Relaxed point defects in Ti2ScMnO6 (R3)

Each is one defect in a periodic cell, named by the atoms that it adds and removes. Nearby atoms may have rearranged, and its site needn't be the most stable one. Unless it was free, the lattice is the bulk crystal's, which may come from another functional.

One O vacancy (Mn8O47Sc8Ti16, net moment 0.4 μB), relaxed in r2SCAN:
79
Lattice="-5.1877 8.9839 -0.105 5.2175 9.0011 -0.0662 5.1633 -2.9012 -9.2302" pbc="T T T"
Ti -0.016 6.074 -9.28
Ti 5.156 6.103 -9.265
Ti 2.599 1.592 -9.221
Ti 7.788 1.656 -9.246
O 4.132 4.755 -8.373
O 4.543 7.664 -8.364
O 6.739 9.256 -8.419
O 4.205 10.313 -8.373
O 4.156 13.754 -8.448
O 4.582 -1.318 -8.278
O 4.197 1.336 -8.257
O 1.948 3.164 -8.334
O 7.143 3.221 -8.283
O 1.634 5.853 -8.343
O 6.822 5.877 -8.333
Mn 2.498 7.698 -7.671
Mn 5.17 12.082 -7.662
Mn 5.158 3.102 -7.591
Mn 7.779 7.61 -7.608
Ti 0.039 9.076 -6.996
Ti 5.224 9.052 -6.975
Ti 2.616 13.546 -7.024
Ti 2.608 4.582 -6.94
O 0.71 10.597 -6.094
O 5.888 10.593 -6.054
O 3.302 15.088 -6.091
O 3.615 3.17 -5.951
O 0.865 4.33 -5.988
O 6.065 4.342 -5.958
O 3.287 6.096 -6.004
O 1.034 7.666 -5.997
O 6.223 7.661 -5.975
O 3.495 8.811 -5.999
O 3.632 12.165 -6.028
O 3.437 -0.178 -5.933
Sc 0.003 6.053 -5.257
Sc 2.619 10.542 -5.315
Sc 2.599 1.555 -5.217
Sc 5.206 6.058 -5.241
Ti -2.614 7.539 -4.671
Ti 2.584 7.534 -4.666
Ti -0.013 12.046 -4.71
Ti -0.02 3.042 -4.62
O 1.983 9.106 -3.753
O -1.04 10.687 -3.822
O 4.156 10.712 -3.785
O 1.648 11.777 -3.779
O 1.554 15.2 -3.82
O 1.962 0.114 -3.665
O 1.633 2.787 -3.687
O -0.624 4.604 -3.707
O 4.564 4.605 -3.704
O 1.557 6.197 -3.747
O -0.965 7.28 -3.735
O 4.256 7.274 -3.701
Mn 2.592 13.53 -3.065
Mn 2.565 4.535 -2.957
Mn -0.023 9.032 -3.019
Mn 5.175 9.047 -2.995
Ti -2.56 10.508 -2.369
Ti 2.62 10.51 -2.362
Ti 0.002 15.008 -2.395
Ti 0.033 6.009 -2.311
O -1.87 12.034 -1.466
O 0.712 16.563 -1.471
O -1.726 5.766 -1.367
O 3.497 5.814 -1.371
O 0.711 7.548 -1.396
O -1.564 9.11 -1.385
O 3.64 9.153 -1.351
O 0.88 10.278 -1.414
O 3.289 12.068 -1.427
O 0.99 13.655 -1.444
O 0.89 1.287 -1.323
O 1.029 4.604 -1.273
Sc 0.036 12.001 -0.683
Sc 0.001 2.979 -0.595
Sc -2.584 7.495 -0.65
Sc 2.617 7.544 -0.603
